Relaxed structures: LaPt on amorphous Al2O3

The learned potential PET-MAD made the oxide and the electrode by melting and quenching. DFT then relaxed the atoms toward forces of 0.1 eV/Å.

A periodic stack of oxide and electrode (Al58La24O87Pt23), relaxed in r2SCAN:
192
Lattice="10.5 0 0 0 10.5 0 0 0 27.9898" pbc="T T T"
O 6.535 8.619 0.037
Al 8.411 8.802 0.058
Al 2.554 6.063 0.235
O 5.911 3.486 0.369
O 8.702 4.635 0.396
Al 0.138 0.655 0.511
O 3.199 4.309 0.555
O 5.969 5.964 0.56
O 3.728 1.477 0.771
Al 5.489 1.83 0.764
Al 2.55 2.768 1.045
O 0.794 6.072 0.975
O 1.455 9.989 0.958
Al 3.277 10.229 0.968
Al 0.794 8.008 1.093
Al 7.033 4.678 1.167
Al 5.408 7.602 1.26
O 9.511 8.351 1.44
O 3.719 6.835 1.542
Al 9.829 5.366 1.583
O 4.677 9.526 1.815
O 9.917 1.307 1.992
O 5.887 1.486 2.438
O 8.591 6.269 2.501
O 1.58 7.874 2.713
O 7.746 9.847 2.675
O 2.047 2.554 2.752
O 10.415 4.239 2.797
O 6.32 7.688 2.765
O 7.108 4.194 2.863
Al 8.162 8.064 2.869
Al 0.266 2.53 2.973
Al 5.968 10.213 2.96
Al 2.979 6.724 3.161
Al 8.95 0.545 3.413
Al 6.375 2.783 3.709
O 2.37 5.16 3.745
Al 7.786 5.567 3.987
Al 0.718 8.497 4.087
O 7.651 1.52 4.189
Al 2.794 3.383 4.247
O 4.626 3.191 4.283
O 9.84 9.598 4.293
O 10.156 1.692 4.368
Al 0.537 5.105 4.354
O 3.92 7.44 4.534
O 7.978 7.516 4.609
Al 5.827 7.745 4.589
O 5.627 9.615 4.588
O 6.14 5.904 4.818
O 9.249 5.049 4.947
O 0.62 6.896 4.929
O 1.945 9.425 4.928
O 1.16 3.618 5.229
O 6.896 3.453 5.473
O 3.067 1.904 5.649
Al 3.04 8.291 5.795
Al 0.16 2.294 5.937
Al 2.389 0.335 5.977
Al 7.646 1.847 5.961
Al 4.722 2.551 6.016
Al 9.813 9.961 6.104
Al 6.181 4.887 6.249
O 5.893 1.254 6.322
Al 7.882 7.504 6.413
O 0.694 0.634 6.509
O 6.251 8.193 6.481
O 8.435 0.363 6.615
O 3.71 9.744 6.62
Al 5.583 9.946 6.596
O 9.18 2.909 6.74
Al 9.096 4.699 6.686
Al 0.421 7.069 6.732
O 9.55 8.268 6.753
O 7.646 5.74 7.002
O 4.917 3.981 7.089
O 2.019 7.672 7.089
O 10.46 5.54 7.435
La 2.852 8.889 9.101
Pt 5.667 0.058 9.22
La 8.529 0.507 9.171
La 4.773 3.753 9.62
La 1.226 4.976 9.626
Pt 2.233 2.199 9.769
Pt 0.754 10.358 10.217
La 6.131 7.945 10.287
Pt 3.45 6.411 10.438
Pt 8.898 8.48 10.656
Pt 6.968 2.091 11.007
La 4.136 0.586 11.774
La 8.355 5.383 11.782
Pt 5.5 5.616 12.138
La 0.691 2.199 12.156
La 0.741 8.121 12.327
Pt 3.772 8.22 12.568
La 8.051 10.384 12.795
Pt 0.244 5.098 13.217
La 6.027 3.141 13.752
La 2.908 5.377 13.841
Pt 8.831 2.739 13.893
Pt 3.233 2.101 14.105
Pt 8.832 7.658 14.097
Pt 5.524 0.221 14.474
La 5.944 7.601 14.634
Pt 10.496 10.194 14.606
La 2.869 9.675 15.122
La 0.751 2.472 15.629
La 8.717 5.195 15.653
Pt 4.747 5.16 16.079
La 7.864 0.378 16.315
La 0.14 7.986 16.752
La 4.381 2.269 17.025
Pt 6.94 3.422 16.987
Pt 3.084 7.264 17.045
Pt 5.316 9.416 17.118
Pt 7.787 7.671 17.261
Pt 10.311 0.283 17.919
Pt 1.72 2.249 18.246
La 5.981 5.993 18.446
La 1.839 5.157 18.743
Pt 6.496 1.043 18.787
Pt 9.446 5.76 18.862
La 3.1 9.698 18.887
La 8.983 2.922 19.149
La 7.673 9.213 19.712
Al 10.474 0.362 20.379
O 1.609 10.344 20.676
O 3.418 8.437 20.981
O 10.198 2.01 21.107
O 6.392 7.277 21.088
O 1.516 5.267 21.235
Al 10.221 5.502 21.255
O 9.501 9.607 21.256
O 5.774 3.02 21.657
Al 4.744 7.587 21.707
O 4.226 5.785 21.755
Al 2.098 9.217 21.854
O 9.231 6.764 22.112
Al 5.373 4.543 22.312
Al 7.482 6.819 22.429
Al 2.676 4.794 22.476
O 1.089 7.936 22.531
Al 0.229 2.74 22.612
Al 9.695 8.463 22.573
O 7.027 0.494 22.922
Al 5.877 1.862 22.94
O 1.984 3.077 22.864
O 10.134 4.415 23.005
O 5.079 8.818 22.993
O 6.688 5.398 23.208
O 7.794 8.269 23.386
O 2.289 10.179 23.352
O 4.203 3.986 23.572
O 4.391 1.196 23.753
O 10.013 1.533 23.784
Al 6.684 9.518 23.944
Al 8.254 1.315 24.031
O 2.56 5.749 24.015
Al 1.771 7.294 24.041
O 10.059 9.395 24.034
Al 3.106 2.413 24.126
O 7.087 2.725 24.105
Al 3.975 9.782 24.059
Al 0.806 0.17 24.409
Al 10.113 5.173 24.619
Al 6.927 4.4 24.722
O 0.231 6.856 24.865
O 2.954 8.333 24.916
O 1.76 1.5 25.108
Al 3.784 4.962 25.183
O 7.853 0.102 25.266
O 5.414 9.635 25.253
O 8.478 4.957 25.375
Al 10.059 8.438 25.532
O 3.011 3.439 25.693
O 5.543 4.677 25.802
O 0.253 4.11 26.002
O 0.877 9.631 26.029
Al 1.462 2.81 26.255
Al 2.398 8.849 26.507
O 8.567 2.434 26.619
O 8.957 7.939 26.695
Al 7.912 0.902 26.827
Al 9.109 4.015 26.772
O 3.622 5.901 26.751
Al 5.519 9.707 26.992
O 3.756 9.652 27.321
O 6.25 0.772 27.53
Al 4.902 4.84 27.564
O 1.868 7.698 27.675
O 9.078 10.491 27.815
O 1.163 2.167 27.941

A periodic stack of oxide and electrode (Al58La24O87Pt23), relaxed in r2SCAN:
192
Lattice="10.5 0 0 0 10.5 0 0 0 27.8315" pbc="T T T"
O 4.667 2.482 0.027
O 3.989 5.38 0.093
O 10.158 7.445 0.066
O 5.658 10.423 0.207
O 6.902 4.188 0.293
Al 5.71 8.716 0.304
Al 5.213 4.138 0.474
O 0.474 1.708 0.596
O 7.458 8.328 0.676
Al 0.653 3.479 0.752
Al 2.456 5.381 1.024
O 0.431 9.637 1.028
Al 5.566 1.32 1.152
O 4.376 8.162 1.247
Al 7.914 3.521 1.511
O 9.692 4.022 1.607
O 2.216 3.742 1.744
O 7.231 1.803 1.838
Al 0.271 7.962 1.822
O 1.58 6.625 1.893
Al 0.62 0.581 1.995
O 4.964 4.131 2.303
O 4.226 1.44 2.401
O 9.19 7.09 2.433
Al 7.644 7.947 2.416
Al 3.549 3.096 2.745
O 6.198 6.979 2.8
O 7.745 4.656 2.937
Al 9.424 5.367 2.859
Al 4.539 7.716 2.89
O 9.759 0.679 3.093
Al 8.003 0.766 3.138
Al 6.073 5.238 3.244
O 1.775 0.558 3.354
O 7.591 9.488 3.371
Al 3.538 0.238 3.562
O 3.635 6.353 3.618
O 0.812 8.225 3.62
Al 1.795 6.671 3.73
O 4.23 9.135 3.907
O 0.284 5.489 4.03
O 3.005 3.143 4.431
O 7.688 1.792 4.572
Al 0.256 0.309 4.665
O 5.8 5.258 4.93
O 4.403 0.787 5.015
O 0.019 2.062 5.204
Al 7.923 9.006 5.17
O 7.773 7.301 5.315
O 9.582 9.593 5.356
Al 1.51 2.977 5.511
O 2.167 7 5.462
Al 0.715 8.311 5.477
Al 8.889 2.768 5.61
Al 3.935 6.268 5.596
Al 4.035 2.341 5.74
O 8.767 4.597 5.709
Al 4.754 9.454 5.739
Al 10.392 5.526 5.817
O 1.476 9.949 5.792
Al 7.228 5.743 5.858
O 6.591 10.029 5.95
Al 6.73 1.354 6.086
O 4.884 7.678 6.154
O 5.55 2.646 6.541
O 0.921 4.28 6.471
O 2.533 1.979 6.611
O 10.384 7.123 6.562
O 3.88 4.872 6.758
O 8.152 1.964 6.992
Al 2.325 0.163 7.25
O 3.914 9.886 7.248
O 6.68 5.377 7.492
Al 5.286 4.217 7.691
La 5.581 7.979 8.535
La 2.058 3.623 8.643
La 8.947 0.519 8.696
La 0.544 7.779 8.969
Pt 1.171 0.727 9.3
La 8.253 5.101 9.435
Pt 4.686 3.669 10.022
Pt 8.406 8.132 9.972
Pt 6.545 10.313 10.118
La 3.737 0.639 10.609
Pt 9.864 2.583 10.606
Pt 0.6 5.146 10.554
Pt 6.17 6.123 10.915
Pt 2.014 8.511 11.38
La 6.947 2.509 11.55
Pt 2.169 2.97 11.568
La 3.368 5.837 11.642
La 0.142 0.13 12.156
La 10.022 7.009 12.434
La 6.61 8.604 12.483
Pt 7.633 5.037 12.989
Pt 5.144 0.797 13.255
La 10.396 3.563 13.539
Pt 2.371 1.218 13.725
La 3.204 8.992 14.017
Pt 9.085 9.104 14.195
Pt 4.888 6.675 14.301
La 5.083 3.784 14.615
La 7.28 0.647 15.175
Pt 7.981 3.591 15.328
La 7.773 6.658 15.449
Pt 1.963 2.96 15.808
La 2.245 5.849 15.765
La 0.363 0.381 16.023
Pt 5.683 8.855 16.346
La 3.935 0.777 16.621
Pt 10.152 5.027 16.798
Pt 2.319 8.654 16.922
Pt 9.048 1.952 17.431
Pt 6.14 2.377 17.368
Pt 4.006 4.183 17.537
La 10.395 7.619 18.219
La 4.586 7.009 18.33
Pt 7.458 7.522 18.431
La 7.841 4.414 18.511
La 1.309 3.525 18.6
La 7.1 10.382 18.773
O 8.637 3.344 20.504
O 3.637 7.767 20.503
O 0.885 7.887 20.62
O 5.198 10.491 20.6
O 1.801 5.171 20.838
Al 7.84 7.196 20.779
Al 2.249 6.841 21.113
Al 4.004 9.352 21.217
Al 9.417 1.944 21.33
O 0.702 2.522 21.34
O 2.401 10.296 21.321
O 7.781 0.787 21.357
O 10.117 0.153 21.458
O 7.269 5.641 21.53
Al 0.85 9.383 21.482
Al 6.073 1.115 21.615
O 6.054 2.912 21.633
O 3.105 2.778 21.823
Al 7.702 3.865 21.922
Al 1.989 1.382 21.958
Al 1.635 3.929 22.004
O 7.953 8.45 21.963
Al 4.578 3.605 22.304
Al 8.612 9.978 22.271
O 4.576 5.332 22.396
O 8.87 2.751 22.909
O 2.301 6.963 22.943
O 4.364 8.905 22.894
Al 6.191 5.736 22.951
O 9.7 6.34 23.207
O 0.596 8.981 23.216
O 5.547 0.8 23.257
O 1.467 1.109 23.637
Al 0.643 7.236 23.592
O 7.082 4.365 23.664
O 1.689 3.917 23.82
Al 3.869 7.341 23.816
O 5.758 7.011 24.047
O 8.994 10.398 23.979
O 4.563 3.319 24.121
Al 4.864 9.926 24.327
Al 0.282 10.37 24.379
Al 8.265 3.278 24.497
Al 5.581 1.962 24.596
Al 1.206 2.44 24.841
Al 3.193 4.218 24.842
Al 9.328 5.983 24.88
O 6.545 9.522 25.072
O 7.287 1.882 25.179
O 3.599 5.912 25.169
O 3.688 8.708 25.186
O 0.467 6.659 25.299
Al 6.616 7.769 25.348
Al 7.935 0.159 25.386
O 9.25 4.337 25.414
O 4.516 0.865 25.47
O 0.073 1.381 25.671
O 8.257 7.28 25.79
O 0.812 9.466 25.844
O 2.583 2.879 25.947
Al 2.455 9.157 26.388
Al 3.982 6.718 26.726
Al 3.543 1.553 26.765
O 5.543 7.551 26.752
O 8.912 10.041 26.773
Al 0.864 6.602 26.963
Al 0.315 0.259 27.135
O 2.413 7.498 27.124
O 2.464 0.242 27.201
Al 8.765 8.306 27.256
O 1.178 4.969 27.635

A periodic stack of oxide and electrode (Al58La24O87Pt23), relaxed in r2SCAN:
192
Lattice="10.5 0 0 0 10.5 0 0 0 27.7291" pbc="T T T"
Al 3.776 1.282 0.144
O 4.699 2.829 0.07
O 8.013 9.665 0.222
O 5.753 7.683 0.266
Al 9.504 5.372 0.472
Al 2.311 5.697 0.529
O 5.002 10.4 0.522
O 8.947 3.618 0.569
Al 6.285 3.286 0.659
Al 4.264 8.679 0.736
O 7.188 1.764 0.856
Al 6.684 0.068 1.004
Al 9.725 9.577 0.991
O 8.424 6.523 1.063
O 9.984 0.824 1.175
O 0.621 5.273 1.188
O 3.134 7.137 1.264
O 1.047 9.055 1.321
Al 6.765 6.657 1.416
O 5.948 4.943 1.489
Al 1.295 1.187 1.611
Al 8.88 2.153 1.642
O 3.153 1.493 1.941
O 2.85 4.631 2.017
O 4.057 9.005 2.538
O 0.579 2.631 2.571
Al 1.202 4.291 2.583
Al 4.505 4.876 2.552
O 6.785 10.055 2.742
O 9.5 8.991 2.767
O 6.725 7.521 2.926
Al 3.312 7.465 2.99
Al 0.776 9.073 3.055
O 8.183 2.202 3.198
O 1.191 0.253 3.299
Al 3.857 2.014 3.484
O 4.858 3.526 3.61
O 4.489 6.304 3.579
Al 7.962 8.945 3.677
Al 5.21 9.684 3.659
O 1.739 7.766 3.808
O 5.14 0.908 4.028
Al 7.052 1.345 4.183
Al 0.902 1.736 4.21
O 0.99 4.734 4.244
O 2.479 2.519 4.508
Al 6.114 7.031 4.541
O 8.033 10.481 4.887
O 7.867 7.752 5.002
O 5.207 8.541 5.007
Al 5.52 3.896 5.278
O 6.671 2.562 5.459
Al 1.53 7.148 5.511
Al 2.534 4.138 5.582
O 6.154 5.557 5.6
O 0.032 1.429 5.671
Al 10.41 4.754 5.652
O 8.894 4.135 5.901
O 10.387 6.55 5.949
O 2.609 5.898 5.999
Al 9.193 0.347 6.205
O 4.102 3.63 6.251
Al 8.926 7.521 6.349
O 1.836 8.569 6.453
O 1.107 3.77 6.628
Al 7.88 3.022 6.688
O 9.576 9.162 6.827
O 8.505 1.502 7.368
La 4.069 8.295 7.4
Al 0.837 2.134 7.527
Al 6.556 5.687 7.477
O 7.924 6.842 7.594
Al 0.724 9.157 7.738
O 1.019 0.393 7.824
O 6.864 3.936 7.796
La 4.575 2.987 8.56
La 1.63 5.469 8.831
Pt 4.712 5.937 9.12
La 7.531 8.616 9.272
Pt 5.062 10.19 9.439
La 8.717 1.802 9.873
Pt 1.301 2.96 9.853
Pt 1.262 8.107 9.904
La 2.125 0.302 10.104
Pt 5.615 1.954 10.995
La 6.673 4.877 11.093
Pt 9.598 9.876 11.086
Pt 9.751 4.049 11.265
La 4.223 7.896 11.382
Pt 7.19 7.845 11.936
La 9.938 6.816 11.993
La 3.256 3.501 12.35
Pt 3.78 0.451 12.653
Pt 1.786 8.678 12.767
La 6.955 0.319 12.947
La 0.741 0.82 13.429
Pt 4.988 5.566 13.546
Pt 9.243 9.115 13.791
La 9.232 3.713 14.099
La 2.332 6.427 14.721
La 6.78 7.675 14.842
Pt 9.632 6.494 14.911
Pt 8.92 0.963 15.245
Pt 2.123 2.851 15.182
La 5.035 3.241 15.542
La 3.681 10.141 15.568
Pt 6.54 10.37 16.113
Pt 0.446 4.61 16.415
Pt 4.859 6.047 16.459
La 10.435 8.726 16.484
Pt 7.511 2.618 16.785
Pt 2.816 7.844 17.33
La 8.136 5.394 17.371
La 10.494 2.049 17.56
Pt 3.159 1.697 17.651
Pt 7.796 8.596 17.745
La 2.669 4.656 18.389
La 5.995 1.184 18.719
Pt 5.623 4.27 18.672
La 5.556 7.328 18.98
La 2.289 9.87 19.304
O 9.044 5.827 19.549
Al 9.113 7.615 19.576
O 10.031 2.717 19.931
O 0.238 8.25 20.077
Al 9.903 4.487 20.24
O 1.075 4.997 20.219
O 3.297 3.822 20.91
O 8.279 0.676 21.052
Al 4.938 4.768 21.075
O 8.135 8.077 21.053
Al 9.102 2.178 21.342
O 6.372 6.051 21.366
O 2.05 0.829 21.554
O 8.711 3.976 21.606
Al 2.081 5.12 21.637
Al 2.575 2.468 21.739
Al 0.775 8.078 21.698
Al 8.562 9.638 21.791
O 3.646 6.017 21.963
O 2.416 8.713 22.123
Al 7.352 4.869 22.283
O 1.051 6.482 22.399
Al 6.97 7.494 22.36
O 5.936 3.788 22.518
O 10.199 9.26 22.558
O 1.502 3.64 22.72
O 5.341 8.124 22.776
Al 3.678 7.568 22.873
Al 2.529 10.337 22.919
O 9.544 1.903 23.098
O 3.624 2.272 23.141
O 7.44 9.255 23.113
O 7.773 6.199 23.468
Al 5.307 2.569 23.679
Al 5.829 9.7 23.722
O 4.077 10.165 23.715
O 6.526 1.223 24
Al 10.4 3.179 24.1
Al 0.831 6.1 24.088
O 10.047 4.92 24.187
Al 8.318 1.277 24.339
Al 2.76 3.531 24.253
Al 10.422 9.311 24.314
O 1.452 10.291 24.542
O 2.337 5.283 24.562
O 10.301 7.501 24.638
O 3.197 7.792 24.633
Al 8.857 6.318 24.93
O 1.387 2.607 25.044
O 4.457 3.509 24.972
O 9.025 10.227 25.051
O 8.951 2.622 25.35
Al 3.79 9.512 25.447
O 5.565 9.071 25.455
O 5.06 6.135 25.798
Al 3.186 6.332 25.764
O 7.805 7.592 25.839
Al 1.874 1.115 25.859
O 3.597 0.758 26.037
Al 6.05 7.522 26.199
O 9.118 5.326 26.444
Al 8.598 9.076 26.382
Al 4.881 4.307 26.469
Al 8.39 3.722 26.562
O 6.672 3.97 26.769
O 1.672 6.748 26.848
O 3.338 4.973 27.043
O 10.257 8.921 27.025
O 3.112 8.934 27.072
Al 1.444 8.369 27.461
O 1.823 1.249 27.629
